Relaxed structures: P63/mmc C(0001) on R3m CsGeI3(11-20)

20 cells of C(0001) on 2 of CsGeI3(11-20), with [10-10] along [1-102]; the film is strained by +0.5% and −3.5% in the plane and +0.0% along its normal. The learned potential PET-MAD placed the film on the substrate, for up to three pairs of terminations. DFT then relaxed up to 6 Å on each side of the interface, with the rest of the substrate held and the rest of the film rigid, and the same atoms of each slab alone.

The interface (C160Cs12Ge12I36), relaxed in r2SCAN+rVV10:
220
Lattice="0.2331 8.5009 0 -11.9106 0 0 0 0 51.84" pbc="T T F"
I -8.738 2.799 6.576
I -2.783 2.799 6.576
Ge -8.727 0.594 8.167
Ge -2.771 0.594 8.167
I -6.011 0.033 8.252
I -0.056 0.033 8.252
Cs -11.748 4.217 8.73
Cs -5.792 4.217 8.73
I -8.875 1.965 10.547
I -2.919 1.965 10.547
I -8.765 6.309 10.481
I -2.81 6.309 10.481
I -5.892 4.215 12.588
I 0.064 4.215 12.588
Ge -8.634 4.501 12.588
Ge -2.679 4.501 12.588
Cs -5.724 8.499 12.588
Cs 0.231 8.499 12.588
I -8.901 2.07 14.692
I -2.946 2.07 14.692
I -8.785 6.321 14.654
I -2.829 6.321 14.654
Ge -8.751 0.25 16.757
Ge -2.795 0.25 16.757
Cs -5.84 4.248 16.757
Cs 0.115 4.248 16.757
I -5.775 8.465 16.757
I 0.18 8.465 16.757
I -8.901 2.07 18.823
I -2.946 2.07 18.823
I -8.785 6.321 18.861
I -2.829 6.321 18.861
I -5.892 4.215 20.927
I 0.064 4.215 20.927
Ge -8.634 4.501 20.927
Ge -2.679 4.501 20.927
Cs -5.724 8.499 20.927
Cs 0.231 8.499 20.927
I -8.901 2.07 23.031
I -2.946 2.07 23.031
I -8.785 6.321 22.993
I -2.829 6.321 22.993
Ge -8.751 0.25 25.097
Ge -2.795 0.25 25.097
Cs -5.84 4.248 25.097
Cs 0.115 4.248 25.097
I -5.775 8.465 25.097
I 0.18 8.465 25.097
I -8.755 6.165 27.092
I -2.849 6.182 27.106
I -8.857 2.034 27.207
I -2.949 2.038 27.201
Cs -11.887 0.029 28.933
Cs -5.687 8.472 29.024
I 0.067 4.333 29.434
Ge -8.653 4.875 29.511
Ge -2.674 4.87 29.506
I -5.898 4.402 29.592
I -8.756 7.118 31.014
I -2.616 7.089 31.043
C -6.113 0.068 34.122
C -6.068 1.478 34.107
C -6 4.32 34.108
C -5.949 5.73 34.129
C -7.257 2.194 34.197
C -4.852 2.192 34.172
C -7.215 3.607 34.189
C -4.809 3.605 34.177
C -7.137 6.445 34.236
C -4.736 6.445 34.208
C -7.094 7.857 34.226
C -4.691 7.854 34.205
C -8.501 0.072 34.43
C -3.725 0.066 34.404
C -8.458 1.484 34.413
C -3.678 1.477 34.387
C -8.385 4.32 34.422
C -3.609 4.321 34.389
C -8.334 5.73 34.447
C -3.562 5.731 34.414
C -2.489 2.192 34.642
C -2.442 3.605 34.641
C -9.624 2.198 34.667
C -9.576 3.609 34.672
C -9.501 6.444 34.698
C -2.375 6.445 34.673
C -9.456 7.856 34.688
C -2.328 7.855 34.669
C -10.865 0.07 34.883
C -1.36 0.069 34.864
C -10.823 1.482 34.875
C -1.315 1.48 34.862
C -0.103 2.196 34.946
C -0.053 3.606 34.944
C -10.749 4.321 34.876
C -1.245 4.322 34.857
C -10.704 5.73 34.884
C -1.201 5.733 34.87
C 0.016 6.445 34.954
C 0.064 7.856 34.953
C -5.196 0.592 37.678
C -6.384 1.309 37.66
C -6.34 2.718 37.665
C -5.127 3.432 37.678
C -5.077 4.842 37.677
C -6.267 5.557 37.666
C -6.22 6.967 37.667
C -5.009 7.683 37.682
C -7.588 0.591 37.779
C -3.991 1.307 37.815
C -3.945 2.718 37.815
C -7.522 3.434 37.78
C -7.474 4.843 37.781
C -3.872 5.557 37.816
C -3.829 6.968 37.821
C -7.404 7.682 37.785
C -2.82 0.592 38.014
C -8.76 1.304 37.978
C -8.715 2.715 37.975
C -2.749 3.432 38.012
C -2.701 4.842 38.016
C -8.645 5.557 37.978
C -8.6 6.966 37.981
C -2.634 7.684 38.014
C -9.956 0.589 38.164
C -1.622 1.306 38.192
C -1.575 2.716 38.193
C -9.889 3.43 38.167
C -9.84 4.841 38.165
C -1.505 5.557 38.194
C -1.461 6.966 38.196
C -9.772 7.682 38.167
C -0.438 0.59 38.293
C -11.138 1.305 38.282
C -11.094 2.715 38.284
C -0.369 3.43 38.294
C -0.323 4.84 38.291
C -11.023 5.556 38.284
C -10.977 6.967 38.286
C -0.255 7.681 38.298
C -11.159 1.228 41.444
C -8.777 1.228 41.444
C -6.395 1.228 41.444
C -4.013 1.228 41.444
C -1.631 1.228 41.444
C -9.955 1.943 41.444
C -7.573 1.943 41.444
C -5.191 1.943 41.444
C -2.809 1.943 41.444
C -0.427 1.943 41.444
C -9.91 3.353 41.444
C -7.528 3.353 41.444
C -5.146 3.353 41.444
C -2.764 3.353 41.444
C -0.382 3.353 41.444
C -11.088 4.068 41.444
C -8.706 4.068 41.444
C -6.324 4.068 41.444
C -3.942 4.068 41.444
C -1.56 4.068 41.444
C -11.043 5.479 41.444
C -8.661 5.479 41.444
C -6.279 5.479 41.444
C -3.897 5.479 41.444
C -1.514 5.479 41.444
C -9.839 6.194 41.444
C -7.457 6.194 41.444
C -5.075 6.194 41.444
C -2.693 6.194 41.444
C -0.31 6.194 41.444
C -9.793 7.604 41.444
C -7.411 7.604 41.444
C -5.029 7.604 41.444
C -2.647 7.604 41.444
C -0.265 7.604 41.444
C -10.972 8.319 41.444
C -8.589 8.319 41.444
C -6.207 8.319 41.444
C -3.825 8.319 41.444
C -1.443 8.319 41.444
C -9.908 0.49 45.003
C -7.526 0.49 45.003
C -5.144 0.49 45.003
C -2.762 0.49 45.003
C -0.379 0.49 45.003
C -11.086 1.205 45.003
C -8.704 1.205 45.003
C -6.322 1.205 45.003
C -3.94 1.205 45.003
C -1.558 1.205 45.003
C -11.041 2.615 45.003
C -8.659 2.615 45.003
C -6.277 2.615 45.003
C -3.894 2.615 45.003
C -1.512 2.615 45.003
C -9.837 3.331 45.003
C -7.455 3.331 45.003
C -5.073 3.331 45.003
C -2.691 3.331 45.003
C -0.308 3.331 45.003
C -9.791 4.74 45.003
C -7.409 4.74 45.003
C -5.027 4.74 45.003
C -2.645 4.74 45.003
C -0.263 4.74 45.003
C -10.97 5.456 45.003
C -8.588 5.456 45.003
C -6.206 5.456 45.003
C -3.823 5.456 45.003
C -1.441 5.456 45.003
C -10.924 6.866 45.003
C -8.542 6.866 45.003
C -6.16 6.866 45.003
C -3.778 6.866 45.003
C -1.396 6.866 45.003
C -9.72 7.581 45.003
C -7.338 7.581 45.003
C -4.956 7.581 45.003
C -2.574 7.581 45.003
C -0.192 7.581 45.003

The strained slab of P63/mmc C(0001) alone (C160), relaxed in r2SCAN+rVV10:
160
Lattice="0.2331 8.5009 0 -11.9106 0 0 0 0 25.6" pbc="T T F"
C -6.245 0.128 7.571
C -6.201 1.539 7.57
C -4.983 2.251 7.636
C -4.937 3.663 7.636
C -6.129 4.378 7.571
C -6.083 5.789 7.57
C -4.866 6.502 7.635
C -4.821 7.913 7.636
C -7.39 2.254 7.664
C -7.343 3.664 7.664
C -7.272 6.504 7.664
C -7.227 7.915 7.664
C -3.852 0.126 7.831
C -3.806 1.537 7.832
C -3.734 4.375 7.83
C -3.69 5.786 7.832
C -8.633 0.129 7.88
C -8.587 1.539 7.879
C -8.515 4.38 7.881
C -8.47 5.791 7.878
C -9.75 2.255 8.135
C -2.617 2.251 8.085
C -9.705 3.666 8.134
C -2.57 3.661 8.085
C -9.635 6.504 8.136
C -2.501 6.502 8.085
C -9.589 7.915 8.134
C -2.455 7.912 8.086
C -10.998 0.129 8.335
C -1.493 0.127 8.301
C -10.952 1.541 8.332
C -1.445 1.537 8.303
C -10.881 4.38 8.334
C -1.375 4.377 8.302
C -10.836 5.791 8.333
C -1.329 5.787 8.303
C -0.234 2.255 8.396
C -0.186 3.665 8.398
C -0.117 6.505 8.396
C -0.07 7.915 8.397
C -5.174 0.709 11.119
C -6.361 1.427 11.093
C -6.314 2.837 11.096
C -5.1 3.551 11.116
C -5.056 4.961 11.119
C -6.245 5.676 11.094
C -6.2 7.086 11.093
C -4.986 7.8 11.118
C -7.569 0.712 11.201
C -7.496 3.554 11.202
C -7.453 4.963 11.2
C -7.382 7.803 11.204
C -3.97 1.426 11.262
C -3.921 2.836 11.263
C -3.852 5.676 11.264
C -3.806 7.086 11.26
C -8.739 1.429 11.393
C -8.692 2.839 11.393
C -8.623 5.678 11.395
C -8.578 7.088 11.392
C -2.799 0.71 11.463
C -2.726 3.551 11.459
C -2.681 4.962 11.464
C -2.611 7.8 11.461
C -9.933 0.711 11.583
C -1.599 1.425 11.633
C -1.553 2.836 11.635
C -9.864 3.553 11.583
C -9.817 4.963 11.584
C -1.481 5.674 11.634
C -1.437 7.085 11.634
C -9.75 7.803 11.582
C -0.415 0.709 11.722
C -11.115 1.425 11.706
C -11.068 2.835 11.704
C -0.345 3.549 11.726
C -0.298 4.959 11.725
C -10.999 5.674 11.707
C -10.952 7.084 11.706
C -0.229 7.799 11.724
C -11.192 1.338 14.876
C -8.81 1.338 14.876
C -6.428 1.338 14.876
C -4.046 1.338 14.876
C -1.664 1.338 14.876
C -9.988 2.053 14.876
C -7.606 2.053 14.876
C -5.224 2.053 14.876
C -2.842 2.053 14.876
C -0.46 2.053 14.876
C -9.943 3.463 14.876
C -7.561 3.463 14.876
C -5.179 3.463 14.876
C -2.797 3.463 14.876
C -0.414 3.463 14.876
C -11.121 4.178 14.876
C -8.739 4.178 14.876
C -6.357 4.178 14.876
C -3.975 4.178 14.876
C -1.593 4.178 14.876
C -11.076 5.588 14.876
C -8.694 5.588 14.876
C -6.311 5.588 14.876
C -3.929 5.588 14.876
C -1.547 5.588 14.876
C -9.872 6.303 14.876
C -7.49 6.303 14.876
C -5.107 6.303 14.876
C -2.725 6.303 14.876
C -0.343 6.303 14.876
C -9.826 7.713 14.876
C -7.444 7.713 14.876
C -5.062 7.713 14.876
C -2.68 7.713 14.876
C -0.298 7.713 14.876
C -11.005 8.428 14.876
C -8.622 8.428 14.876
C -6.24 8.428 14.876
C -3.858 8.428 14.876
C -1.476 8.428 14.876
C -9.941 0.6 18.435
C -7.559 0.6 18.435
C -5.177 0.6 18.435
C -2.795 0.6 18.435
C -0.412 0.6 18.435
C -11.119 1.315 18.435
C -8.737 1.315 18.435
C -6.355 1.315 18.435
C -3.973 1.315 18.435
C -1.591 1.315 18.435
C -11.074 2.725 18.435
C -8.691 2.725 18.435
C -6.309 2.725 18.435
C -3.927 2.725 18.435
C -1.545 2.725 18.435
C -9.87 3.44 18.435
C -7.488 3.44 18.435
C -5.106 3.44 18.435
C -2.723 3.44 18.435
C -0.341 3.44 18.435
C -9.824 4.85 18.435
C -7.442 4.85 18.435
C -5.06 4.85 18.435
C -2.678 4.85 18.435
C -0.296 4.85 18.435
C -11.003 5.565 18.435
C -8.62 5.565 18.435
C -6.238 5.565 18.435
C -3.856 5.565 18.435
C -1.474 5.565 18.435
C -10.957 6.975 18.435
C -8.575 6.975 18.435
C -6.193 6.975 18.435
C -3.811 6.975 18.435
C -1.429 6.975 18.435
C -9.753 7.691 18.435
C -7.371 7.691 18.435
C -4.989 7.691 18.435
C -2.607 7.691 18.435
C -0.225 7.691 18.435
